Relaxed point defects in CaO (Fm-3m)

Each is one defect in a periodic cell, named by the atoms that it adds and removes. Nearby atoms may have rearranged, and its site needn't be the most stable one. Unless it was free, the lattice is the bulk crystal's, which may come from another functional.

One O vacancy (Ca27O26, charge +2), loosely relaxed in r2SCAN:
53
Lattice="-7.1919 0 7.1919 0 7.1919 7.1919 -7.1919 7.1919 0" pbc="T T T"
O -2.406 2.398 2.39
Ca -0.168 2.398 2.392
O -4.792 4.784 2.39
Ca -4.795 7.023 2.392
O -7.155 7.229 2.391
O -4.793 2.397 4.778
Ca -2.391 2.399 4.791
Ca -9.588 4.798 4.793
O -7.184 4.785 4.783
Ca -4.794 4.798 4.791
O -2.403 4.789 4.783
O -9.596 7.201 4.782
Ca -7.194 7.189 4.79
O -4.795 7.23 4.751
O -7.152 9.587 4.751
Ca -4.792 9.59 4.955
Ca -4.794 2.396 7.016
O -7.153 2.397 7.224
O -9.595 4.786 7.195
Ca -7.193 4.796 7.187
O -4.794 4.756 7.223
Ca -2.396 4.794 7.187
O -11.984 7.229 7.225
Ca -9.586 7.189 7.185
O -7.182 7.199 7.193
Ca -4.792 7.187 7.183
O -2.402 7.197 7.193
O -9.627 9.587 7.221
Ca -7.196 9.59 7.183
O -4.794 9.588 7.194
O -7.184 11.979 7.194
Ca -9.584 4.798 9.585
O -7.151 4.756 9.585
Ca -4.792 4.961 9.582
O -9.628 7.23 9.583
Ca -7.196 7.188 9.583
O -4.796 7.2 9.585
Ca -9.419 9.589 9.58
O -7.181 9.589 9.584
Ca -4.794 9.588 9.582
O -9.624 11.949 9.585
Ca -7.194 11.991 9.584
Ca -9.585 14.379 9.584
O -9.625 9.591 11.94
O -11.986 11.95 11.941
Ca -7.192 4.793 11.983
Ca -9.588 7.192 11.981
O -7.185 7.196 11.974
Ca -7.193 9.586 11.986
Ca -11.986 14.38 11.986
Ca -7.19 7.191 14.376
Ca -9.585 9.588 14.372
Ca -11.986 11.99 14.372

One O vacancy (Ca27O26, charge +1, atomic moments summing to 0.3 μB), loosely relaxed in r2SCAN:
53
Lattice="-7.1919 0 7.1919 0 7.1919 7.1919 -7.1919 7.1919 0" pbc="T T T"
O -2.394 2.395 2.391
Ca -0.089 2.399 2.392
O -4.794 4.797 2.391
Ca -4.792 7.102 2.391
O -7.176 7.207 2.391
O -4.793 2.397 4.79
Ca -9.587 4.797 4.791
O -7.186 4.789 4.785
Ca -4.794 4.799 4.793
O -2.401 4.79 4.784
Ca -0.002 4.796 4.793
O -9.593 7.197 4.784
Ca -7.193 7.189 4.79
O -4.794 7.207 4.773
Ca -9.584 9.59 4.792
O -7.175 9.589 4.774
Ca -4.793 9.589 4.878
Ca -4.794 2.396 7.094
O -7.175 2.398 7.202
O -9.593 4.789 7.192
Ca -7.193 4.797 7.183
O -4.794 4.778 7.201
Ca -2.394 4.796 7.186
O -11.984 7.206 7.201
Ca -9.585 7.189 7.183
O -7.185 7.197 7.191
Ca -4.793 7.187 7.182
O -2.401 7.196 7.19
O -9.604 9.588 7.201
Ca -7.195 9.589 7.183
O -4.794 9.588 7.182
O -7.186 11.982 7.191
Ca -9.583 4.799 9.584
O -7.175 4.779 9.584
Ca -4.795 4.884 9.583
O -9.604 7.207 9.583
Ca -7.196 7.187 9.583
O -4.793 7.189 9.583
Ca -9.497 9.587 9.582
O -7.193 9.59 9.584
Ca -4.793 9.589 9.582
O -9.603 11.971 9.584
Ca -7.194 11.99 9.584
Ca -9.585 14.379 9.584
Ca -9.587 7.19 11.984
O -7.187 7.195 11.975
O -9.603 9.589 11.965
Ca -7.194 9.588 11.986
O -11.986 11.971 11.965
Ca -11.986 14.379 11.985
Ca -7.192 7.19 14.377
Ca -9.584 9.589 14.373
Ca -11.985 11.99 14.373

One Ca vacancy (Ca26O27, charge -2), relaxed in r2SCAN:
53
Lattice="-7.1919 0 7.1919 0 7.1919 7.1919 -7.1919 7.1919 0" pbc="T T T"
Ca -4.853 7.19 2.343
Ca -7.192 9.531 2.342
O -2.4 2.398 2.4
O -4.796 4.79 2.4
O -7.195 7.189 2.569
O -4.795 2.396 4.793
Ca -9.587 4.799 4.802
O -7.195 4.787 4.789
Ca -4.803 4.797 4.8
O -2.402 4.792 4.795
Ca -0.003 4.848 4.849
O -9.597 7.191 4.788
Ca -7.194 7.19 4.811
O -4.79 7.189 4.789
Ca -2.345 7.191 4.849
Ca -9.586 9.582 4.801
O -7.194 9.593 4.788
Ca -4.802 9.581 4.8
Ca -4.852 2.341 7.191
O -7.196 2.566 7.192
O -9.596 4.785 7.193
Ca -7.193 4.808 7.192
O -4.79 4.786 7.192
O -11.819 7.188 7.193
Ca -9.577 7.188 7.191
O -7.195 7.19 7.193
Ca -4.812 7.19 7.192
O -2.571 7.189 7.191
Ca -2.345 9.53 7.192
O -9.598 9.592 7.193
Ca -7.194 9.573 7.192
O -4.792 9.592 7.191
O -7.192 11.815 7.192
Ca -9.536 12.037 7.193
Ca -4.852 12.04 7.192
Ca -2.345 7.191 9.533
Ca -7.196 12.039 9.534
Ca -9.587 4.799 9.585
O -7.195 4.786 9.595
Ca -4.804 4.799 9.584
O -9.598 7.191 9.595
Ca -7.194 7.189 9.575
O -4.791 7.19 9.596
O -11.985 9.589 9.59
Ca -9.584 9.583 9.585
O -7.193 9.592 9.595
Ca -4.8 9.582 9.583
O -9.595 11.983 9.592
O -7.194 7.19 11.818
Ca -7.194 9.532 12.042
O -9.594 9.59 11.985
O -11.987 11.981 11.985
Ca -12.043 14.38 12.042

One Ca vacancy (Ca26O27, charge -1, atomic moments summing to 0.9 μB), relaxed in r2SCAN:
53
Lattice="-7.1919 0 7.1919 0 7.1919 7.1919 -7.1919 7.1919 0" pbc="T T T"
Ca -2.361 2.36 0
O -2.401 2.394 2.394
Ca -7.194 4.847 2.367
O -4.796 4.792 2.395
Ca -9.536 7.188 2.369
Ca -4.852 7.19 2.368
Ca -7.195 9.533 2.367
O -7.194 7.19 2.571
O -4.796 2.397 4.796
Ca -9.588 4.795 4.795
O -7.194 4.784 4.8
Ca -4.8 4.798 4.799
O -2.399 4.792 4.795
O -9.601 7.189 4.801
Ca -7.194 7.19 4.806
O -4.789 7.192 4.8
Ca -9.586 9.583 4.798
O -7.193 9.595 4.8
Ca -4.799 9.586 4.797
Ca -4.834 2.36 7.192
O -7.19 2.557 7.192
O -9.592 4.794 7.191
Ca -7.199 4.811 7.193
O -4.797 4.792 7.192
Ca -2.363 4.828 7.191
O -11.826 7.193 7.192
Ca -9.57 7.187 7.193
O -7.194 7.189 7.191
Ca -4.818 7.194 7.192
O -2.563 7.187 7.193
O -9.592 9.588 7.192
Ca -7.189 9.567 7.193
O -4.797 9.585 7.193
O -7.199 11.82 7.193
Ca -4.837 12.02 7.192
Ca -9.587 4.795 9.587
O -7.193 4.786 9.586
Ca -4.8 4.796 9.586
O -9.599 7.189 9.585
Ca -7.194 7.191 9.576
O -4.789 7.19 9.584
O -11.99 9.587 9.589
Ca -9.589 9.583 9.585
O -7.195 9.595 9.585
Ca -4.802 9.584 9.589
O -9.591 11.984 9.587
O -7.195 7.189 11.81
Ca -7.195 4.848 12.019
Ca -9.536 7.188 12.017
Ca -4.854 7.192 12.016
Ca -7.193 9.531 12.018
O -9.59 9.586 11.989
O -11.989 11.987 11.99

One interstitial O atom (Ca27O28, charge -2), loosely relaxed in r2SCAN:
55
Lattice="-7.1919 0 7.1919 0 7.1919 7.1919 -7.1919 7.1919 0" pbc="T T T"
Ca -2.386 2.384 0.015
Ca -4.805 4.803 0.018
Ca -7.191 7.19 0.001
Ca -2.385 0.011 2.385
Ca -4.791 2.396 2.401
O -2.412 2.41 2.413
Ca -0.014 2.384 2.387
Ca -7.175 4.804 2.386
O -4.777 4.774 2.415
Ca -2.398 4.79 2.401
O -7.192 7.19 2.41
Ca -4.805 7.172 2.387
Ca -4.806 0.013 4.807
Ca -7.176 2.385 4.806
O -4.777 2.412 4.78
Ca -2.398 2.396 4.792
O -7.169 4.8 4.802
Ca -4.791 4.79 4.793
O -2.413 4.775 4.781
Ca -0.015 4.804 4.806
O -9.582 7.211 4.801
Ca -7.192 7.19 4.787
O -4.802 7.167 4.803
Ca -2.386 7.173 4.806
O -7.213 9.58 4.802
Ca -4.794 9.587 4.797
O -7.193 2.407 7.192
Ca -4.806 2.384 7.178
O -9.58 4.801 7.217
Ca -7.191 4.784 7.192
O -4.801 4.8 7.169
Ca -2.385 4.805 7.18
O -11.974 7.189 7.192
Ca -9.597 7.191 7.192
O -7.191 7.19 7.193
Ca -4.785 7.189 7.193
O -2.407 7.191 7.191
O -9.582 9.581 7.168
Ca -7.193 9.596 7.193
O -4.802 9.578 7.217
O -7.191 11.974 7.191
O -12.212 9.357 9.362
O -9.361 12.207 9.368
O -7.214 4.8 9.581
Ca -4.796 4.794 9.588
O -9.58 7.166 9.582
Ca -7.192 7.19 9.598
O -4.801 7.213 9.582
Ca -9.592 9.589 9.591
O -7.167 9.579 9.582
O -10.795 10.785 10.786
O -7.193 7.191 11.976
Ca -9.593 11.979 11.986
O -9.363 9.362 12.21
O -12.213 12.213 12.217

One interstitial O atom (Ca27O28, charge -1, atomic moments summing to 0.9 μB), loosely relaxed in r2SCAN:
55
Lattice="-7.1919 0 7.1919 0 7.1919 7.1919 -7.1919 7.1919 0" pbc="T T T"
Ca -2.379 2.399 0.027
Ca -4.791 4.81 0.029
Ca -4.777 2.413 2.414
O -2.397 2.416 2.423
Ca -0.037 2.399 2.401
Ca -7.167 4.808 2.402
O -4.77 4.79 2.424
Ca -2.389 4.796 2.409
Ca -4.792 7.147 2.4
Ca -9.572 7.213 2.402
O -7.184 7.198 2.41
Ca -4.79 0.02 4.81
Ca -7.17 2.399 4.81
O -4.771 2.417 4.793
O -7.185 4.796 4.8
Ca -4.782 4.797 4.802
O -2.392 4.799 4.801
O -9.584 7.198 4.801
Ca -7.212 7.168 4.792
O -4.794 7.176 4.812
Ca -9.581 9.603 4.802
O -7.201 9.585 4.812
Ca -4.841 9.535 4.897
O -7.182 2.407 7.199
Ca -4.791 2.399 7.151
O -9.584 4.797 7.197
Ca -7.214 4.789 7.171
O -4.795 4.81 7.18
Ca -14.371 7.202 7.207
O -11.974 7.199 7.199
Ca -9.592 7.168 7.173
O -7.187 7.194 7.197
Ca -4.787 7.196 7.198
O -2.4 7.196 7.199
O -9.572 9.586 7.181
Ca -7.187 9.594 7.2
O -4.795 9.585 7.236
Ca -9.567 12.005 7.206
O -7.185 11.982 7.198
O -12.205 9.359 9.363
Ca -4.847 4.898 9.535
Ca -9.491 9.534 9.54
O -9.409 12.162 9.491
O -7.203 4.809 9.588
O -9.574 7.174 9.589
Ca -7.188 7.197 9.598
O -4.796 7.237 9.586
O -7.147 9.586 9.588
O -11.039 10.543 10.539
Ca -9.679 11.899 11.897
Ca -9.565 7.204 12.009
O -7.184 7.196 11.986
Ca -14.37 12.005 12.008
O -9.411 9.487 12.168
O -12.088 12.165 12.172

One interstitial Ca atom (Ca28O27, charge +2), loosely relaxed in r2SCAN:
55
Lattice="-7.1919 0 7.1919 0 7.1919 7.1919 -7.1919 7.1919 0" pbc="T T T"
Ca -2.384 2.386 0.024
Ca -4.804 4.805 0.023
Ca -2.386 0.021 2.387
Ca -4.781 2.408 2.412
O -2.393 2.391 2.394
Ca -0.024 2.385 2.387
Ca -7.168 4.804 2.386
O -4.798 4.797 2.394
Ca -2.409 4.779 2.41
O -7.191 7.19 2.408
Ca -4.804 7.167 2.386
Ca -4.802 0.019 4.806
Ca -7.17 2.387 4.807
O -4.8 2.389 4.802
Ca -2.41 2.405 4.784
O -7.164 4.806 4.806
Ca -4.782 4.777 4.783
O -2.394 4.795 4.8
Ca -0.025 4.805 4.807
O -9.575 7.214 4.807
Ca -7.191 7.191 4.784
O -4.806 7.16 4.806
Ca -2.385 7.165 4.807
O -7.218 9.576 4.807
Ca -9.359 5.017 5.024
Ca -5.024 9.354 5.029
O -7.19 2.403 7.192
Ca -4.803 2.386 7.172
O -9.578 4.804 7.219
Ca -7.193 4.778 7.192
O -4.805 4.805 7.167
Ca -2.386 4.805 7.17
O -11.978 7.191 7.191
Ca -9.602 7.191 7.192
O -7.192 7.187 7.194
Ca -4.783 7.191 7.192
O -2.409 7.191 7.191
O -9.577 9.577 7.167
Ca -7.191 9.596 7.192
O -4.804 9.577 7.221
O -7.191 11.972 7.191
Ca -7.194 14.379 7.194
Ca -5.03 5.03 9.358
Ca -9.352 9.351 9.358
O -7.22 4.804 9.579
O -9.578 7.161 9.579
Ca -7.193 7.191 9.6
O -4.806 7.219 9.578
O -12.013 9.559 9.568
O -7.162 9.576 9.579
O -9.56 12.01 9.566
Ca -10.788 10.786 10.782
O -7.19 7.192 11.975
O -9.567 9.563 12.01
O -12.012 12.007 12.009

O in place of one Ca atom (Ca26O28, charge -2), loosely relaxed in r2SCAN:
54
Lattice="-7.1919 0 7.1919 0 7.1919 7.1919 -7.1919 7.1919 0" pbc="T T T"
Ca -7.165 4.849 2.327
Ca -9.486 7.182 2.334
O -2.372 2.377 2.381
O -4.767 4.783 2.399
O -7.136 7.187 2.597
Ca -7.159 2.331 4.848
O -4.764 2.393 4.786
Ca -9.567 4.79 4.794
O -7.184 4.777 4.782
Ca -4.79 4.797 4.802
O -2.381 4.796 4.801
Ca -12.017 7.184 4.833
O -9.577 7.183 4.767
Ca -7.186 7.182 4.804
O -4.782 7.183 4.795
Ca -9.565 9.579 4.795
O -7.181 9.589 4.783
Ca -4.785 9.569 4.802
Ca -9.492 2.352 7.189
O -7.149 2.582 7.188
O -9.578 4.761 7.19
Ca -7.185 4.795 7.189
O -4.787 4.786 7.188
O -1.388 7.062 7.184
O -11.814 7.178 7.188
Ca -9.582 7.184 7.189
O -7.231 7.175 7.188
Ca -4.963 7.186 7.188
O -2.856 7.218 7.19
Ca -12.02 9.535 7.188
O -9.58 9.594 7.189
Ca -7.185 9.565 7.189
O -4.784 9.573 7.189
O -7.132 11.762 7.188
Ca -9.496 12.031 7.19
Ca -12.017 7.185 9.542
Ca -14.351 9.522 9.529
Ca -9.566 4.791 9.587
O -7.183 4.777 9.595
Ca -4.79 4.799 9.574
O -9.577 7.184 9.608
Ca -7.186 7.182 9.573
O -4.782 7.185 9.582
O -11.956 9.586 9.59
Ca -9.564 9.579 9.583
O -7.181 9.588 9.593
Ca -4.785 9.571 9.575
O -9.572 11.989 9.578
O -7.137 7.187 11.778
Ca -9.484 7.182 12.043
O -9.564 9.568 11.996
Ca -14.357 12.042 12.05
O -11.959 11.974 11.976
Ca -12.017 12.018 14.38

O in place of one Ca atom (Ca26O28, charge -4), loosely relaxed in r2SCAN:
54
Lattice="-7.1919 0 7.1919 0 7.1919 7.1919 -7.1919 7.1919 0" pbc="T T T"
Ca -2.362 2.356 0.025
Ca -4.843 4.838 0.025
Ca -2.36 0.018 2.352
O -2.393 2.417 2.421
Ca -7.178 4.839 2.355
O -4.776 4.807 2.425
Ca -2.391 4.806 2.422
Ca -4.838 7.194 2.366
Ca -7.195 9.547 2.363
O -7.179 7.21 2.587
O -2.526 4.672 4.68
Ca -4.854 0.019 4.846
Ca -7.177 2.359 4.839
O -4.78 2.417 4.81
Ca -9.585 4.808 4.811
O -7.195 4.801 4.806
Ca -4.783 4.806 4.809
O -9.591 7.194 4.805
Ca -7.2 7.189 4.811
O -4.818 7.201 4.799
Ca -9.585 9.603 4.807
O -7.188 9.572 4.799
Ca -4.793 9.589 4.823
Ca -7.198 12.118 4.945
Ca -2.243 7.189 4.96
O -0.941 6.229 6.267
Ca -4.841 2.357 7.199
O -7.181 2.58 7.214
O -9.587 4.802 7.2
Ca -7.199 4.806 7.196
O -4.814 4.79 7.204
O -11.809 7.21 7.217
Ca -9.585 7.189 7.195
O -7.231 7.156 7.165
Ca -4.875 7.191 7.196
Ca -7.198 9.511 7.198
O -9.599 9.573 7.203
O -4.791 9.591 7.182
Ca -9.454 12.121 7.202
O -2.808 7.406 7.4
O -6.97 11.569 7.419
Ca -7.197 7.192 9.524
O -7.188 4.791 9.579
Ca -4.797 4.818 9.596
O -9.596 7.199 9.578
O -4.795 7.178 9.602
O -11.98 9.601 9.606
Ca -9.57 9.588 9.597
O -7.213 9.593 9.602
Ca -4.816 9.579 9.579
O -9.59 11.99 9.634
O -6.999 7.408 11.59
O -9.588 9.631 11.997
O -11.954 11.992 11.996

O in place of one Ca atom (Ca26O28, charge -1, atomic moments summing to 0.9 μB), loosely relaxed in r2SCAN:
54
Lattice="-7.1919 0 7.1919 0 7.1919 7.1919 -7.1919 7.1919 0" pbc="T T T"
O -2.38 2.374 2.385
O -4.774 4.789 2.398
Ca -9.527 7.188 2.433
O -7.188 7.181 2.569
O -4.777 2.386 4.789
Ca -9.571 4.786 4.795
O -7.183 4.787 4.783
Ca -4.791 4.788 4.797
O -2.384 4.8 4.799
O -9.586 7.185 4.783
Ca -7.183 7.183 4.803
O -4.772 7.184 4.805
Ca -9.571 9.584 4.798
O -7.183 9.578 4.784
Ca -4.79 9.581 4.799
Ca -7.174 2.354 4.851
Ca -12.021 7.184 4.854
Ca -7.172 12.011 4.851
O -1.276 7.063 7.137
Ca -9.504 2.42 7.193
O -7.162 2.585 7.191
O -9.579 4.778 7.19
Ca -7.179 4.8 7.19
O -4.764 4.805 7.189
O -11.817 7.179 7.188
Ca -9.578 7.186 7.19
O -7.196 7.177 7.192
Ca -4.911 7.184 7.189
O -2.7 7.21 7.19
Ca -12.028 9.533 7.189
O -9.579 9.59 7.189
Ca -7.176 9.556 7.192
O -4.761 9.556 7.188
O -7.149 11.763 7.192
Ca -9.509 11.959 7.18
Ca -4.831 12.021 7.19
Ca -12.03 7.184 9.523
Ca -14.362 9.541 9.53
Ca -7.173 12.016 9.529
Ca -9.572 4.784 9.583
O -7.182 4.79 9.6
O -9.584 7.184 9.595
Ca -7.183 7.184 9.573
O -4.771 7.185 9.574
O -11.966 9.58 9.588
Ca -9.571 9.585 9.581
O -7.183 9.574 9.599
Ca -4.79 9.581 9.58
Ca -11.98 11.982 9.58
O -9.574 11.998 9.572
O -7.191 7.182 11.816
Ca -9.541 7.178 11.938
O -9.573 9.563 11.997
O -11.966 11.983 11.981

O in place of one Ca atom (Ca26O28, charge -3, atomic moments summing to 0.9 μB), loosely relaxed in r2SCAN:
54
Lattice="-7.1919 0 7.1919 0 7.1919 7.1919 -7.1919 7.1919 0" pbc="T T T"
Ca -2.381 2.369 0.021
Ca -0.01 2.314 2.322
Ca -2.384 0.01 2.379
O -2.414 2.41 2.419
Ca -7.203 4.833 2.417
O -4.8 4.806 2.428
Ca -2.424 4.81 2.397
Ca -4.834 7.202 2.379
O -7.204 7.193 2.59
Ca -7.203 2.418 4.839
O -4.801 2.423 4.816
Ca -9.632 4.819 4.827
O -7.207 4.811 4.817
Ca -4.769 4.824 4.828
O -2.415 4.767 4.777
O -9.624 7.194 4.808
Ca -7.208 7.19 4.816
O -4.804 7.193 4.807
Ca -9.618 9.577 4.817
O -7.205 9.572 4.788
Ca -4.786 9.564 4.819
Ca -7.192 11.956 4.781
O -0.171 6.328 6.297
O -7.205 2.586 7.201
O -9.622 4.798 7.203
Ca -7.208 4.81 7.199
O -4.802 4.799 7.2
O -11.795 7.237 7.248
Ca -9.597 7.185 7.194
O -7.215 7.158 7.162
Ca -4.83 7.187 7.192
Ca -7.205 9.496 7.201
Ca -12.027 9.562 7.212
O -9.603 9.587 7.194
O -4.807 9.592 7.197
Ca -9.377 12.145 7.187
Ca -4.992 12.106 7.197
O -2.66 7.265 7.279
O -7.185 11.591 7.426
Ca -7.207 7.193 9.498
O -7.205 4.78 9.583
Ca -4.79 4.812 9.575
O -9.601 7.186 9.592
O -4.809 7.188 9.598
O -11.99 9.603 9.611
Ca -9.574 9.581 9.592
O -7.203 9.599 9.598
Ca -4.831 9.585 9.596
O -9.606 11.995 9.622
O -7.182 7.438 11.586
O -9.605 9.614 12.007
O -12 11.971 11.98
Ca -5 7.188 12.119
Ca -9.36 7.176 12.168

O in place of one Ca atom (Ca26O28, charge +1, atomic moments summing to 0.9 μB), loosely relaxed in r2SCAN:
54
Lattice="-7.1919 0 7.1919 0 7.1919 7.1919 -7.1919 7.1919 0" pbc="T T T"
O -2.399 2.4 2.38
O -4.793 4.793 2.39
Ca -9.537 7.203 2.475
Ca -7.201 9.539 2.476
O -7.18 7.183 2.586
O -4.819 2.392 4.815
O -7.188 4.735 4.843
Ca -4.789 4.792 4.791
O -2.389 4.821 4.815
Ca -12 7.189 4.845
O -9.567 7.197 4.794
Ca -7.171 7.172 4.834
O -4.733 7.191 4.844
Ca -9.588 9.59 4.797
O -7.195 9.568 4.794
Ca -7.187 12.001 4.846
O -7.42 1.95 7.185
O -9.538 4.796 7.187
O -4.783 4.785 7.189
Ca -12.088 4.898 7.19
Ca -7.181 4.857 7.187
O -7.148 7.148 7.189
O -11.816 7.207 7.185
Ca -9.569 7.181 7.189
Ca -4.859 7.182 7.187
O -1.939 7.425 7.185
Ca -11.921 9.505 7.187
O -4.795 9.54 7.187
O -9.586 9.588 7.187
Ca -7.181 9.571 7.188
O -7.204 11.818 7.186
Ca -9.502 11.923 7.186
O -7.189 4.736 9.532
Ca -12.005 7.186 9.527
Ca -7.17 7.173 9.539
O -4.733 7.188 9.531
Ca -7.186 12.009 9.527
Ca -9.592 4.806 9.594
O -9.565 7.198 9.583
O -12.013 9.582 9.559
Ca -9.591 9.592 9.578
O -7.197 9.568 9.582
Ca -4.805 9.591 9.594
Ca -11.981 11.98 9.588
O -9.582 12.014 9.558
O -7.181 7.182 11.793
Ca -9.544 7.202 11.899
Ca -7.199 9.544 11.898
Ca -11.995 9.593 11.972
O -9.588 9.591 11.996
O -11.985 11.988 11.988
Ca -9.591 11.998 11.972
O -7.699 7.71 14.361
Ca -9.743 9.744 14.38

Ca in place of one O atom (Ca28O26, charge +2), relaxed in r2SCAN:
54
Lattice="-7.1919 0 7.1919 0 7.1919 7.1919 -7.1919 7.1919 0" pbc="T T T"
Ca -4.786 2.407 2.403
O -2.422 2.424 2.422
Ca -7.177 4.799 2.426
O -4.768 4.77 2.423
Ca -9.586 7.206 2.426
O -7.18 7.205 2.437
Ca -0.253 2.668 2.657
Ca -4.522 6.94 2.658
Ca -7.178 2.431 4.797
O -4.765 2.427 4.765
Ca -9.568 4.816 4.811
O -7.162 4.818 4.815
Ca -4.79 4.816 4.814
O -2.379 4.813 4.806
Ca -11.953 7.206 4.797
O -9.567 7.223 4.815
Ca -7.173 7.212 4.837
Ca -9.568 9.595 4.813
O -4.754 7.193 4.852
O -7.19 9.631 4.852
Ca -4.768 9.615 4.883
Ca -4.535 2.657 6.937
Ca -0.196 6.999 6.996
Ca -9.584 2.431 7.203
O -7.171 2.44 7.208
Ca -11.954 4.8 7.203
O -9.566 4.818 7.22
Ca -7.174 4.843 7.205
O -4.756 4.854 7.189
O -11.944 7.213 7.208
Ca -9.541 7.21 7.204
O -7.169 7.215 7.212
Ca -4.78 7.226 7.223
O -2.397 7.208 7.205
O -9.53 9.628 7.19
Ca -7.157 9.605 7.223
O -4.766 9.617 7.212
Ca -9.564 12.013 7.225
O -7.176 11.988 7.205
Ca -13.128 8.446 8.454
Ca -9.566 4.817 9.591
O -7.19 4.858 9.626
Ca -4.77 4.885 9.613
O -9.525 7.194 9.626
Ca -7.157 7.226 9.601
O -4.767 7.216 9.613
Ca -9.499 9.614 9.613
O -7.168 9.617 9.612
O -9.571 12.005 9.6
Ca -9.56 7.228 12.014
O -7.174 7.211 11.986
O -9.569 9.603 12.003
Ca -14.348 12.016 12.013
O -11.973 12.006 12.003

Ca in place of one O atom (Ca28O26, charge +4), loosely relaxed in r2SCAN:
54
Lattice="-7.1919 0 7.1919 0 7.1919 7.1919 -7.1919 7.1919 0" pbc="T T T"
O -2.519 2.404 2.401
O -4.788 4.668 2.401
Ca -7.188 4.788 2.411
Ca -9.598 7.196 2.412
O -7.012 7.366 2.397
Ca -0.453 2.595 2.59
Ca -4.594 6.73 2.602
O -4.788 2.405 4.666
Ca -7.188 2.414 4.783
Ca -9.567 4.818 4.815
O -7.155 4.806 4.803
Ca -4.798 4.81 4.806
O -2.406 4.79 4.784
Ca -11.97 7.197 4.785
O -9.577 7.229 4.803
Ca -7.174 7.211 4.832
O -4.767 7.24 4.775
Ca -9.575 9.587 4.804
O -7.146 9.619 4.772
Ca -4.769 9.617 5.005
Ca -4.597 2.603 6.729
Ca -0.071 7.122 7.118
Ca -9.599 2.414 7.193
Ca -11.971 4.789 7.193
O -9.578 4.806 7.227
Ca -7.175 4.836 7.208
O -4.767 4.778 7.236
Ca -9.551 7.211 7.208
O -7.171 7.214 7.21
Ca -4.782 7.204 7.201
O -2.374 7.222 7.22
O -9.613 9.618 7.238
Ca -7.181 9.603 7.2
O -4.782 9.602 7.2
Ca -9.551 12.027 7.212
O -7.165 12.009 7.218
O -7.01 2.4 7.365
O -11.985 7.36 7.357
Ca -12.793 8.765 8.765
Ca -9.574 4.807 9.584
O -7.145 4.776 9.615
Ca -4.768 5.007 9.613
O -9.612 7.243 9.614
Ca -7.181 7.204 9.599
O -4.784 7.203 9.599
Ca -9.377 9.618 9.613
O -7.181 9.6 9.599
Ca -4.822 9.561 9.558
O -9.599 11.978 9.602
Ca -9.55 7.218 12.023
O -7.163 7.222 12.007
O -9.6 9.606 11.974
Ca -14.36 12.025 12.021
O -11.972 11.976 11.972

Ca in place of one O atom (Ca28O26, charge -2), loosely relaxed in r2SCAN:
54
Lattice="-7.1919 0 7.1919 0 7.1919 7.1919 -7.1919 7.1919 0" pbc="T T T"
Ca -4.782 4.784 0.002
O -2.476 2.402 2.411
O -4.787 4.711 2.412
Ca -7.192 4.785 2.408
O -7.271 7.104 2.386
Ca -9.596 7.191 2.406
Ca -0.23 2.604 2.556
Ca -4.592 6.964 2.561
O -4.785 2.405 4.748
Ca -7.185 2.398 4.805
Ca -9.576 4.81 4.806
O -7.178 4.801 4.8
Ca -4.8 4.814 4.793
O -2.395 4.798 4.802
Ca -11.986 7.196 4.804
O -9.584 7.209 4.8
Ca -7.147 7.238 4.764
Ca -9.571 9.583 4.795
Ca -4.803 9.579 4.834
O -4.732 7.153 4.884
O -7.235 9.648 4.886
Ca -4.579 2.615 6.995
O -7.285 2.42 7.142
O -4.736 4.895 7.146
O -11.981 7.084 7.133
Ca -0.087 7.093 7.114
O -9.485 9.652 7.146
Ca -9.597 2.409 7.194
O -9.581 4.8 7.187
Ca -7.164 4.779 7.225
Ca -9.616 7.228 7.236
O -7.181 7.2 7.203
Ca -4.788 7.209 7.198
O -2.4 7.2 7.195
Ca -7.176 9.592 7.198
O -4.799 9.583 7.217
Ca -9.558 12.016 7.201
O -7.184 11.979 7.193
Ca -12.995 8.573 8.58
Ca -9.584 4.804 9.592
Ca -4.811 4.846 9.576
O -7.235 4.89 9.646
O -9.487 7.142 9.648
Ca -7.181 7.204 9.599
O -4.787 7.209 9.592
Ca -9.535 9.572 9.571
O -7.169 9.594 9.595
Ca -4.799 9.582 9.593
O -9.588 11.991 9.597
Ca -9.567 7.202 12.007
O -7.183 7.199 11.987
O -9.584 9.595 11.987
Ca -14.373 12.004 12.007
O -11.982 11.989 11.986

Ca in place of one O atom (Ca28O26, charge -4), relaxed in r2SCAN:
54
Lattice="-7.1919 0 7.1919 0 7.1919 7.1919 -7.1919 7.1919 0" pbc="T T T"
Ca -4.792 2.399 2.397
O -2.459 2.403 2.397
Ca -0.154 2.395 2.396
O -4.788 4.734 2.397
Ca -7.191 4.802 2.396
Ca -4.797 7.048 2.396
O -7.275 7.111 2.397
Ca -9.585 7.191 2.396
O -4.793 2.4 4.724
Ca -7.191 2.4 4.794
O -7.181 4.787 4.784
Ca -4.793 4.801 4.794
O -2.401 4.79 4.791
Ca -11.984 7.191 4.795
O -9.597 7.204 4.783
Ca -7.165 7.22 4.77
Ca -9.585 9.59 4.794
O -4.79 7.109 4.881
O -7.271 9.594 4.876
Ca -4.792 9.592 4.969
Ca -4.793 2.4 7.016
O -7.27 2.402 7.11
O -4.796 4.883 7.104
O -11.982 7.11 7.105
O -9.506 9.589 7.109
Ca -9.586 2.398 7.191
Ca -11.985 4.801 7.19
O -9.593 4.79 7.195
Ca -7.162 4.769 7.215
Ca -14.356 7.219 7.216
Ca -9.614 7.222 7.215
O -7.184 7.2 7.195
Ca -4.791 7.192 7.191
O -2.404 7.204 7.2
Ca -7.192 9.592 7.19
Ca -9.612 11.964 7.216
O -7.181 11.978 7.2
O -4.793 9.592 7.261
Ca -9.585 4.802 9.59
O -7.288 4.895 9.587
Ca -4.788 4.943 9.588
O -9.487 7.097 9.588
Ca -7.192 7.19 9.589
O -4.796 7.257 9.589
Ca -11.986 9.592 9.587
Ca -9.429 9.598 9.588
O -7.124 9.589 9.589
O -9.5 12.074 9.589
Ca -9.616 7.222 11.96
O -7.185 7.201 11.983
Ca -14.353 11.961 11.961
Ca -9.612 11.963 11.962
O -9.505 9.589 12.068
O -11.987 12.076 12.073
